Relaxed point defects in GaAs (F-43m)

Each is one defect in a periodic cell, named by the atoms that it adds and removes. Nearby atoms may have rearranged, and its site needn't be the most stable one. Unless it was free, the lattice is the bulk crystal's, which may come from another functional.

Cl in place of one As atom (As26ClGa27, charge +2), relaxed in r2SCAN:
54
Lattice="-8.4997 0 8.4997 0 8.4997 8.4997 -8.4997 8.4997 0" pbc="T T T"
Ga -2.838 5.661 2.853
Ga -0.138 2.962 2.962
Ga -5.539 8.36 2.961
As -4.26 4.237 4.241
As -7.117 7.067 4.257
As -9.93 9.88 4.258
Ga -2.833 2.846 5.657
Ga -5.649 5.666 5.657
Ga -0.026 5.656 5.658
Ga -8.493 8.504 5.687
Ga -2.842 8.476 5.658
Ga -5.682 11.318 5.687
As -7.132 4.27 7.057
As -9.925 7.075 7.062
As -4.259 7.084 7.085
As -12.732 9.866 7.058
As -7.087 9.911 7.09
As -9.916 12.737 7.086
Ga -5.48 3.021 8.29
Ga -0.184 8.313 8.306
Ga -8.505 5.697 8.502
Ga -2.837 5.662 8.475
Ga -11.306 8.493 8.502
Ga -5.672 8.497 8.497
Ga -8.503 11.324 8.497
Ga -2.87 11.326 8.499
Ga -5.673 14.124 8.499
As -9.933 4.256 9.876
As -12.745 7.063 9.875
As -7.091 7.091 9.91
As -9.912 9.907 9.91
As -4.264 9.914 9.909
As -7.084 12.729 9.909
As -12.739 12.761 9.941
As -9.935 15.561 9.943
Cl -15.598 9.9 10.017
Ga -5.685 5.69 11.317
Ga -8.505 8.495 11.326
Ga -2.864 8.507 11.317
Ga -11.312 11.315 11.316
Ga -5.673 11.323 11.326
Ga -8.49 14.131 11.316
As -9.916 7.083 12.743
As -7.089 9.909 12.732
As -9.924 12.746 12.735
As -12.751 15.574 12.735
As -12.746 9.943 12.756
As -15.557 12.754 12.757
Ga -5.677 8.495 14.123
Ga -8.5 11.322 14.122
Ga -11.338 14.159 14.146
As -9.941 9.953 15.561
As -12.75 12.746 15.563
As -15.546 15.553 15.56

Cl in place of one As atom (As26ClGa27), loosely relaxed in r2SCAN:
54
Lattice="-8.4997 0 8.4997 0 8.4997 8.4997 -8.4997 8.4997 0" pbc="T T T"
Ga -8.003 8.251 0.505
Ga -6.113 8.278 2.394
Ga -2.877 5.728 2.853
Ga -0.178 3.157 3.032
As -4.251 4.255 4.244
As -7.158 7.014 4.228
As -9.891 9.907 4.238
Ga -5.652 5.718 5.618
Ga -5.644 11.25 5.607
Ga -2.82 2.846 5.655
Ga -0.023 5.738 5.729
Ga -8.484 8.478 5.667
As -7.124 4.341 7.014
As -9.94 7.085 7.061
As -4.246 7.104 7.077
As -12.752 9.931 7.089
As -7.084 9.901 7.078
As -9.911 12.756 7.09
Ga -5.457 3.19 8.294
Ga -8.502 5.718 8.51
Ga -2.779 5.732 8.481
Ga -11.328 8.501 8.501
Ga -5.662 8.5 8.505
Ga -8.491 11.325 8.497
As -12.758 7.048 9.848
As -9.984 4.337 9.893
As -7.085 7.105 9.931
As -9.92 9.915 9.913
As -4.229 9.897 9.923
As -7.073 12.726 9.912
As -12.665 12.865 9.946
Cl -15.433 10.89 10.05
As -9.885 15.519 9.986
Ga -8.508 8.511 11.347
Ga -11.415 11.244 11.34
Ga -5.658 11.319 11.324
Ga -11.32 16.974 11.326
Ga -5.675 5.707 11.354
Ga -8.57 14.012 11.401
As -12.915 9.772 12.594
As -9.927 7.109 12.767
As -7.069 9.909 12.757
As -9.962 12.591 12.807
As -12.72 15.581 12.777
As -15.568 12.849 12.862
Ga -11.33 8.559 14.183
Ga -11.328 14.104 14.163
Ga -14.163 16.99 14.169
Ga -8.509 11.227 14.252
As -12.688 12.615 15.549
As -15.513 15.546 15.608
As -9.7 9.741 15.796
Ga -14.091 14.05 16.93
Ga -11.24 11.233 16.981

Cl in place of one As atom (As26ClGa27, charge -2), loosely relaxed in r2SCAN:
54
Lattice="-8.4997 0 8.4997 0 8.4997 8.4997 -8.4997 8.4997 0" pbc="T T T"
Ga -8.216 8.832 0.954
Ga -0.164 2.453 2.435
Ga -6.078 8.319 2.387
As -4.255 4.251 4.244
As -7.146 7.035 4.257
As -9.984 9.859 4.266
Ga -2.811 2.84 5.647
Ga -5.659 5.707 5.64
Ga -8.545 8.463 5.666
As -7.103 9.899 7.047
As -7.079 4.29 7.067
As -9.946 7.049 7.085
As -4.228 7.127 7.059
As -12.716 9.904 7.066
As -9.882 12.771 7.055
Ga -5.272 3.217 8.261
Ga -2.655 5.849 8.438
Ga -8.521 5.66 8.526
Ga -11.333 8.477 8.525
Ga -5.68 8.502 8.488
Ga -8.5 11.325 8.488
As -9.986 4.25 9.883
As -12.751 7.016 9.878
As -7.087 7.078 9.919
As -9.913 9.91 9.92
As -4.259 9.897 9.921
As -7.106 12.747 9.922
As -12.506 12.987 9.905
As -9.892 15.621 10.034
Cl -14.579 10.902 10.237
Ga -11.324 5.677 11.335
Ga -11.384 11.284 11.349
Ga -5.682 11.322 11.324
Ga -14.214 14.098 11.341
Ga -8.514 8.481 11.352
Ga -8.575 14.073 11.408
Ga -11.44 16.926 11.412
As -12.835 9.772 12.63
As -15.722 12.639 12.624
As -9.917 7.074 12.779
As -7.087 9.905 12.769
As -9.95 12.645 12.83
As -12.853 15.531 12.828
Ga -14.202 11.283 14.019
Ga -11.3 8.595 14.169
Ga -11.382 14.108 14.185
Ga -16.9 14.178 14.16
Ga -8.518 11.243 14.262
Ga -14.26 16.956 14.261
As -12.827 12.67 15.532
As -9.77 9.788 15.774
As -15.723 15.708 15.759
Ga -11.338 11.3 16.92
Ga -14.201 14.161 16.915

Cl in place of one As atom (As26ClGa27, charge -4), relaxed in r2SCAN:
54
Lattice="-8.4997 0 8.4997 0 8.4997 8.4997 -8.4997 8.4997 0" pbc="T T T"
Ga -6.287 8.605 2.579
Ga -8.419 10.67 2.634
As -4.252 4.24 4.219
As -7.166 7.007 4.316
As -10.036 9.823 4.355
Ga -5.686 5.671 5.638
Ga -8.601 8.394 5.731
Ga -11.352 11.315 5.677
As -7.105 4.247 7.039
As -4.215 7.12 7.019
As -9.881 12.785 7.034
As -12.751 9.88 7.086
As -7.115 9.878 7.059
As -9.981 6.991 7.2
Ga -5.187 3.312 8.164
Ga -2.558 5.947 8.458
Ga -5.674 8.465 8.482
Ga -8.52 11.325 8.485
Ga -8.544 5.524 8.597
Ga -11.433 8.429 8.607
Ga -16.471 9.068 9.136
As -7.09 7.026 9.924
As -9.944 9.898 9.927
As -4.24 9.865 9.917
As -7.123 12.762 9.922
As -12.442 13.066 9.867
As -9.872 4.04 10.025
As -12.911 7.104 10.037
Cl -14.589 11.12 10.028
As -9.727 15.781 9.953
Ga -11.314 5.641 11.205
Ga -8.538 8.438 11.349
Ga -11.411 11.318 11.338
Ga -5.682 11.31 11.303
Ga -14.196 14.063 11.365
Ga -8.594 14.14 11.388
Ga -11.371 16.896 11.395
As -12.92 9.833 12.583
As -15.702 12.597 12.643
As -7.096 9.884 12.746
As -9.957 7.032 12.752
As -9.957 12.68 12.809
As -12.82 15.526 12.818
Ga -11.374 8.636 14.064
Ga -14.186 11.319 14.083
Ga -16.869 14.152 14.113
Ga -8.558 11.215 14.224
Ga -11.395 14.092 14.234
Ga -14.271 16.93 14.246
As -12.816 12.675 15.635
As -9.836 9.731 15.65
As -15.757 15.685 15.697
Ga -11.261 11.262 16.945
Ga -14.214 14.237 16.956

Cl in place of one As atom (As26ClGa27, charge -3, atomic moments summing to 0.6 μB), relaxed in r2SCAN:
54
Lattice="-8.4997 0 8.4997 0 8.4997 8.4997 -8.4997 8.4997 0" pbc="T T T"
Ga -8.079 8.924 0.92
Ga -6.11 8.393 2.499
Ga -8.584 10.897 2.507
As -4.255 4.251 4.237
As -7.139 7 4.303
As -10.003 9.866 4.296
Ga -5.667 5.68 5.669
Ga -8.564 8.441 5.677
Ga -11.317 11.339 5.661
As -4.21 7.133 7.042
As -7.107 9.895 7.044
As -9.863 12.793 7.036
As -7.097 4.261 7.072
As -9.964 7.033 7.119
As -12.727 9.906 7.061
Ga -5.229 3.263 8.22
Ga -2.596 5.904 8.448
Ga -11.374 8.468 8.549
Ga -5.673 8.495 8.482
Ga -8.505 11.334 8.482
Ga -8.536 5.621 8.551
As -9.965 4.189 9.928
As -12.805 7.038 9.927
As -7.089 7.07 9.92
As -9.925 9.913 9.921
As -4.245 9.893 9.919
As -7.111 12.763 9.922
As -12.468 13.032 9.881
As -9.807 15.7 10.01
Cl -14.516 10.933 10.115
Ga -11.318 5.679 11.303
Ga -11.404 11.297 11.346
Ga -5.685 11.32 11.315
Ga -14.202 14.089 11.341
Ga -8.525 8.473 11.357
Ga -8.582 14.101 11.409
Ga -11.406 16.922 11.407
As -12.876 9.778 12.608
As -15.715 12.611 12.602
As -9.926 7.067 12.784
As -7.091 9.904 12.771
As -9.953 12.653 12.825
As -12.845 15.54 12.821
Ga -14.198 11.294 14.027
Ga -11.321 8.637 14.137
Ga -16.852 14.174 14.131
Ga -11.395 14.101 14.197
Ga -8.549 11.222 14.266
Ga -14.271 16.946 14.267
As -12.832 12.672 15.566
As -9.78 9.745 15.752
As -15.754 15.724 15.752
Ga -11.306 11.284 16.911
Ga -14.216 14.2 16.914

Cl in place of one As atom (As26ClGa27, charge -1, atomic moments summing to 0.6 μB), loosely relaxed in r2SCAN:
54
Lattice="-8.4997 0 8.4997 0 8.4997 8.4997 -8.4997 8.4997 0" pbc="T T T"
Ga -8.023 8.54 0.535
Ga -6.112 8.375 2.414
Ga -0.177 3.12 3.034
As -4.245 4.228 4.237
As -7.133 6.995 4.225
As -9.882 9.866 4.237
Ga -5.657 5.685 5.626
Ga -11.307 11.322 5.644
Ga -8.47 8.432 5.669
Ga -0.034 5.78 5.768
As -7.119 4.282 7.014
As -4.238 7.098 7.045
As -9.932 7.051 7.073
As -12.729 9.895 7.083
As -7.085 9.883 7.074
As -9.916 12.748 7.092
Ga -5.429 3.151 8.282
Ga -8.492 5.666 8.51
Ga -2.751 5.767 8.479
Ga -11.331 8.455 8.523
Ga -5.654 8.474 8.492
Ga -8.493 11.311 8.495
As -9.98 4.281 9.881
As -12.771 7.035 9.886
As -7.088 7.082 9.924
As -9.924 9.899 9.914
As -4.225 9.876 9.914
As -7.079 12.718 9.911
As -12.637 12.884 9.918
As -9.831 15.558 9.945
Cl -15.237 11.094 10.226
Ga -11.357 5.697 11.337
Ga -11.426 11.248 11.33
Ga -5.657 11.299 11.311
Ga -11.312 16.934 11.311
Ga -5.682 5.673 11.353
Ga -8.517 8.484 11.351
Ga -8.571 14.036 11.387
As -12.958 9.778 12.551
As -9.959 7.111 12.777
As -7.069 9.889 12.751
As -9.962 12.6 12.788
As -12.732 15.563 12.774
As -15.606 12.877 12.897
Ga -11.387 8.632 14.138
Ga -14.157 11.259 14.097
Ga -8.53 11.21 14.23
Ga -11.334 14.092 14.163
Ga -14.182 16.959 14.185
As -12.719 12.632 15.554
As -9.735 9.721 15.744
As -15.564 15.605 15.672
Ga -11.257 11.217 16.944
Ga -14.119 14.084 16.939

Cl in place of one As atom (As63ClGa64, charge +1, atomic moments summing to 0.5 μB), loosely relaxed in r2SCAN:
128
Lattice="-11.3329 0 11.3329 0 11.3329 11.3329 -11.3329 11.3329 0" pbc="T T T"
Ga -5.667 5.668 0.003
Ga -5.672 2.839 2.838
Ga -8.493 5.659 2.837
Ga -2.84 5.674 2.84
Ga -5.661 8.495 2.84
Ga -0.119 2.94 2.968
Ga -8.368 11.191 2.983
As -4.247 4.251 4.249
As -7.083 7.085 4.248
As -9.943 9.898 4.27
As -12.766 12.73 4.268
Ga -5.664 0.004 5.665
Ga -8.492 2.84 5.658
Ga -2.841 2.84 5.676
Ga -11.327 5.667 5.663
Ga -5.663 5.668 5.664
Ga -0.005 5.677 5.679
Ga -14.165 8.502 5.662
Ga -8.489 8.488 5.677
Ga -2.836 8.495 5.667
Ga -11.333 11.34 5.695
Ga -5.653 11.325 5.678
Ga -8.507 14.168 5.694
As -7.08 4.252 7.08
As -9.92 7.089 7.081
As -4.25 7.082 7.082
As -12.753 9.916 7.087
As -7.079 9.916 7.082
As -15.58 12.751 7.077
As -9.916 12.751 7.099
As -12.75 15.586 7.08
Ga -5.651 2.84 8.484
Ga -14.165 5.669 8.497
Ga -8.49 5.678 8.483
Ga -2.833 5.668 8.497
Ga -17 8.503 8.498
Ga -11.332 8.502 8.5
Ga -5.663 8.496 8.497
Ga -0.007 8.492 8.49
Ga -14.169 11.338 8.498
Ga -8.494 11.326 8.504
Ga -2.842 11.323 8.486
Ga -11.341 14.173 8.505
Ga -5.668 14.166 8.503
Ga -8.505 17.002 8.5
As -9.926 4.266 9.9
As -12.75 7.085 9.915
As -7.08 7.082 9.913
As -15.582 9.918 9.914
As -9.917 9.918 9.915
As -4.246 9.917 9.913
As -18.397 12.742 9.894
As -12.75 12.748 9.914
As -7.083 12.75 9.915
As -15.583 15.586 9.912
As -9.915 15.583 9.914
As -12.748 18.419 9.914
Ga -8.386 2.934 11.219
Ga -0.152 11.173 11.183
Ga -11.323 5.688 11.333
Ga -5.65 5.679 11.323
Ga -14.166 8.502 11.332
Ga -8.492 8.506 11.324
Ga -2.839 8.489 11.322
Ga -16.977 11.348 11.328
Ga -11.333 11.335 11.332
Ga -5.673 11.326 11.325
Ga -14.16 14.173 11.323
Ga -8.501 14.165 11.333
Ga -2.857 14.166 11.342
Ga -11.34 16.99 11.324
Ga -8.506 19.807 11.339
As -12.751 4.257 12.731
As -15.582 7.088 12.746
As -9.916 7.1 12.747
As -18.409 9.914 12.723
As -12.75 9.918 12.746
As -7.083 9.917 12.749
As -15.568 12.753 12.746
As -9.917 12.751 12.748
As -4.267 12.75 12.747
As -12.75 15.584 12.749
As -7.082 15.583 12.747
As -9.917 18.398 12.747
As -18.401 15.601 12.756
As -15.581 18.424 12.75
As -12.767 21.232 12.779
Cl -21.281 12.661 12.873
Ga -16.977 14.171 14.149
Ga -8.501 5.689 14.153
Ga -11.339 8.506 14.169
Ga -5.667 8.502 14.163
Ga -14.162 11.329 14.167
Ga -8.5 11.335 14.163
Ga -2.861 11.344 14.163
Ga -11.332 14.166 14.163
Ga -14.167 17.001 14.158
Ga -11.325 19.803 14.159
As -12.749 7.083 15.584
As -15.583 9.917 15.583
As -9.915 9.917 15.579
As -7.082 12.748 15.58
As -18.4 12.781 15.597
As -12.75 12.751 15.579
As -21.227 15.599 15.594
As -15.581 15.587 15.58
As -9.916 15.584 15.58
As -18.415 18.419 15.58
As -12.75 18.413 15.582
As -15.586 21.25 15.582
Ga -8.499 8.502 16.995
Ga -11.337 11.328 16.989
Ga -14.163 14.167 16.993
Ga -16.999 17.002 16.996
As -12.75 9.917 18.414
As -15.581 12.761 18.415
As -9.916 12.751 18.396
As -18.413 15.59 18.42
As -12.75 15.587 18.412
As -21.244 18.422 18.413
As -15.583 18.42 18.413
As -18.414 21.251 18.411
Ga -8.495 11.349 19.804
Ga -11.318 14.171 19.806
As -12.761 12.783 21.233
As -15.583 15.589 21.248
As -18.414 18.417 21.248
As -21.218 21.239 21.232

Cl in place of one As atom (As26ClGa27, charge +1, atomic moments summing to 0.5 μB), relaxed in HSE06:
54
Lattice="-8.4997 0 8.4997 0 8.4997 8.4997 -8.4997 8.4997 0" pbc="T T T"
Ga -2.838 5.658 2.837
Ga -0.117 2.961 2.975
Ga -5.536 8.384 2.974
As -4.266 4.231 4.224
As -7.118 7.062 4.242
As -9.935 9.874 4.241
Ga -2.838 2.832 5.647
Ga -5.663 5.658 5.648
Ga -0.027 5.661 5.667
Ga -8.498 8.497 5.676
Ga -2.838 8.473 5.666
Ga -5.674 11.326 5.685
As -7.122 4.254 7.053
As -9.929 7.068 7.06
As -4.267 7.073 7.077
As -12.744 9.875 7.053
As -7.089 9.91 7.081
As -9.926 12.73 7.078
Ga -5.522 2.976 8.345
Ga -0.062 8.437 8.432
Ga -8.501 5.679 8.493
Ga -2.846 5.653 8.48
Ga -11.32 8.495 8.494
Ga -5.671 8.492 8.492
Ga -8.507 11.326 8.493
Ga -2.846 11.304 8.474
Ga -5.693 14.151 8.473
As -9.929 4.242 9.879
As -12.755 7.066 9.881
As -7.09 7.079 9.907
As -9.922 9.91 9.907
As -4.253 9.907 9.901
As -7.089 12.744 9.901
As -12.749 12.75 9.924
As -9.933 15.564 9.881
Cl -15.431 10.059 10.159
Ga -5.68 5.675 11.32
Ga -8.508 8.493 11.32
Ga -2.849 8.473 11.294
Ga -11.323 11.322 11.321
Ga -5.68 11.316 11.308
Ga -8.521 14.151 11.293
As -9.918 7.08 12.735
As -7.091 9.905 12.73
As -9.916 12.745 12.736
As -12.755 15.578 12.735
As -12.731 9.932 12.774
As -15.569 12.768 12.774
Ga -5.693 8.479 14.137
Ga -8.517 11.304 14.137
Ga -11.345 14.152 14.143
As -9.931 9.903 15.557
As -12.749 12.748 15.578
As -15.594 15.564 15.557

Cl in place of one As atom (As26ClGa27), relaxed in HSE06:
54
Lattice="-8.4997 0 8.4997 0 8.4997 8.4997 -8.4997 8.4997 0" pbc="T T T"
Ga -8.014 8.254 0.492
Ga -6.129 8.265 2.382
Ga -2.875 5.729 2.856
Ga -0.173 3.159 3.026
As -4.25 4.252 4.245
As -7.155 7.015 4.23
As -9.887 9.91 4.233
Ga -5.647 5.721 5.622
Ga -2.819 2.842 5.656
Ga -0.023 5.734 5.723
Ga -14.163 8.492 5.67
Ga -8.481 8.482 5.668
As -7.125 4.342 7.007
As -9.937 7.086 7.062
As -4.236 7.113 7.071
As -12.753 9.932 7.094
As -7.078 9.907 7.076
As -9.911 12.752 7.091
Ga -5.46 3.192 8.298
Ga -8.501 5.716 8.512
Ga -2.783 5.73 8.483
Ga -11.327 8.502 8.506
Ga -5.656 8.504 8.502
Ga -8.489 11.324 8.502
As -9.993 4.333 9.889
As -12.759 7.052 9.855
As -7.082 7.111 9.929
As -9.922 9.918 9.919
As -4.226 9.905 9.92
As -7.074 12.737 9.914
Cl -15.448 10.891 10.032
As -12.66 12.855 9.953
As -9.885 15.525 9.98
Ga -5.661 11.32 11.326
Ga -11.32 16.979 11.325
Ga -5.674 5.706 11.351
Ga -8.509 8.511 11.35
Ga -11.417 11.235 11.359
Ga -8.575 14.019 11.405
As -12.92 9.748 12.585
As -9.934 7.118 12.775
As -7.074 9.913 12.763
As -9.959 12.591 12.811
As -12.72 15.58 12.776
As -15.558 12.839 12.863
Ga -14.126 11.239 14.101
Ga -11.33 8.585 14.183
Ga -11.326 14.106 14.167
Ga -8.519 11.221 14.263
As -12.687 12.615 15.551
As -15.519 15.548 15.605
As -9.699 9.717 15.797
Ga -14.089 14.055 16.93
Ga -11.233 11.224 16.969

Cl in place of one As atom (As26ClGa27, charge -1, atomic moments summing to 0.6 μB), relaxed in HSE06:
54
Lattice="-8.4997 0 8.4997 0 8.4997 8.4997 -8.4997 8.4997 0" pbc="T T T"
Ga -8.032 8.557 0.533
Ga -6.115 8.375 2.409
Ga -0.177 3.117 3.026
As -4.244 4.23 4.241
As -7.129 6.998 4.223
As -9.881 9.867 4.235
Ga -5.658 5.69 5.63
Ga -11.307 11.318 5.648
Ga -8.467 8.436 5.668
Ga -0.024 5.779 5.768
As -7.123 4.283 7.009
As -4.231 7.102 7.044
As -9.931 7.054 7.071
As -12.733 9.891 7.086
As -7.08 9.889 7.073
As -9.912 12.747 7.089
Ga -5.432 3.153 8.284
Ga -8.494 5.668 8.511
Ga -2.751 5.762 8.482
Ga -11.33 8.453 8.528
Ga -5.652 8.476 8.491
Ga -8.492 11.312 8.498
As -9.988 4.279 9.879
As -12.772 7.034 9.89
As -7.087 7.085 9.924
As -9.924 9.901 9.917
As -4.223 9.88 9.913
As -7.078 12.726 9.913
As -12.639 12.874 9.924
As -9.825 15.564 9.932
Cl -15.252 11.096 10.207
Ga -11.355 5.7 11.339
Ga -11.426 11.241 11.343
Ga -5.659 11.3 11.317
Ga -11.307 16.936 11.306
Ga -5.681 5.673 11.354
Ga -8.517 8.484 11.354
Ga -8.574 14.042 11.388
As -12.955 9.76 12.549
As -9.958 7.112 12.782
As -7.071 9.891 12.757
As -9.959 12.6 12.79
As -12.729 15.566 12.772
As -15.604 12.864 12.891
Ga -11.383 8.642 14.137
Ga -14.146 11.251 14.09
Ga -8.539 11.204 14.237
Ga -11.335 14.092 14.165
Ga -14.186 16.955 14.189
As -12.72 12.628 15.556
As -9.739 9.702 15.738
As -15.576 15.615 15.682
Ga -11.251 11.208 16.937
Ga -14.119 14.088 16.935

Cl in place of one As atom (As26ClGa27, charge -2), relaxed in HSE06:
54
Lattice="-8.4997 0 8.4997 0 8.4997 8.4997 -8.4997 8.4997 0" pbc="T T T"
Ga -8.215 8.832 0.948
Ga -0.176 2.453 2.429
Ga -6.083 8.301 2.377
As -4.256 4.249 4.247
As -7.14 7.039 4.259
As -9.979 9.865 4.266
Ga -5.659 5.707 5.646
Ga -8.541 8.467 5.67
Ga -11.307 11.341 5.652
As -7.094 9.907 7.045
As -9.872 12.778 7.049
As -7.082 4.284 7.063
As -9.945 7.05 7.089
As -4.221 7.133 7.053
As -12.72 9.903 7.059
Ga -5.276 3.212 8.268
Ga -2.657 5.845 8.439
Ga -8.518 5.658 8.529
Ga -11.336 8.481 8.526
Ga -5.676 8.505 8.489
Ga -8.497 11.328 8.489
As -9.996 4.253 9.884
As -12.748 7.008 9.879
As -7.082 7.079 9.922
As -9.914 9.916 9.923
As -4.248 9.901 9.921
As -7.102 12.759 9.921
As -12.509 12.983 9.91
As -9.886 15.626 10.022
Cl -14.575 10.89 10.225
Ga -11.319 5.682 11.347
Ga -5.684 11.321 11.323
Ga -14.218 14.093 11.349
Ga -8.516 8.48 11.355
Ga -11.392 11.279 11.36
Ga -8.577 14.081 11.41
Ga -11.432 16.925 11.413
As -12.849 9.757 12.622
As -15.732 12.624 12.615
As -9.912 7.077 12.796
As -7.089 9.905 12.773
As -9.95 12.646 12.828
As -12.855 15.534 12.824
Ga -14.196 11.286 14.007
Ga -11.299 8.614 14.168
Ga -11.383 14.111 14.186
Ga -16.878 14.178 14.156
Ga -8.532 11.236 14.267
Ga -14.27 16.946 14.265
As -12.83 12.67 15.531
As -9.774 9.776 15.781
As -15.738 15.708 15.766
Ga -11.335 11.3 16.91
Ga -14.203 14.168 16.904

Cl in place of one As atom (As26ClGa27, charge -4), relaxed in HSE06:
54
Lattice="-8.4997 0 8.4997 0 8.4997 8.4997 -8.4997 8.4997 0" pbc="T T T"
Ga -6.294 8.603 2.582
Ga -8.421 10.671 2.635
As -4.25 4.246 4.222
As -7.167 7.003 4.319
As -10.035 9.823 4.354
Ga -5.688 5.665 5.643
Ga -8.599 8.396 5.732
Ga -11.356 11.316 5.675
As -7.109 4.246 7.045
As -4.216 7.108 7.021
As -9.891 12.781 7.035
As -12.747 9.876 7.085
As -7.115 9.878 7.058
As -9.977 6.994 7.204
Ga -5.189 3.306 8.167
Ga -2.553 5.949 8.463
Ga -5.669 8.467 8.477
Ga -8.518 11.329 8.481
Ga -8.542 5.531 8.604
Ga -11.427 8.432 8.61
Ga -16.464 9.077 9.122
As -7.088 7.039 9.918
As -9.935 9.902 9.923
As -4.243 9.868 9.919
As -7.123 12.757 9.925
As -12.444 13.064 9.87
As -9.873 4.044 10.027
As -12.911 7.108 10.038
Cl -14.579 11.107 10.029
As -9.716 15.793 9.955
Ga -11.314 5.646 11.209
Ga -8.539 8.44 11.349
Ga -11.412 11.311 11.334
Ga -5.678 11.314 11.309
Ga -14.203 14.064 11.357
Ga -8.594 14.136 11.389
Ga -11.376 16.898 11.395
As -12.923 9.828 12.579
As -15.705 12.591 12.632
As -7.097 9.885 12.741
As -9.956 7.034 12.759
As -9.963 12.674 12.806
As -12.825 15.519 12.811
Ga -11.381 8.637 14.068
Ga -14.185 11.317 14.083
Ga -16.868 14.144 14.114
Ga -8.558 11.215 14.225
Ga -11.391 14.096 14.234
Ga -14.27 16.933 14.241
As -12.814 12.679 15.635
As -9.835 9.723 15.65
As -15.763 15.69 15.693
Ga -11.261 11.26 16.946
Ga -14.219 14.239 16.957
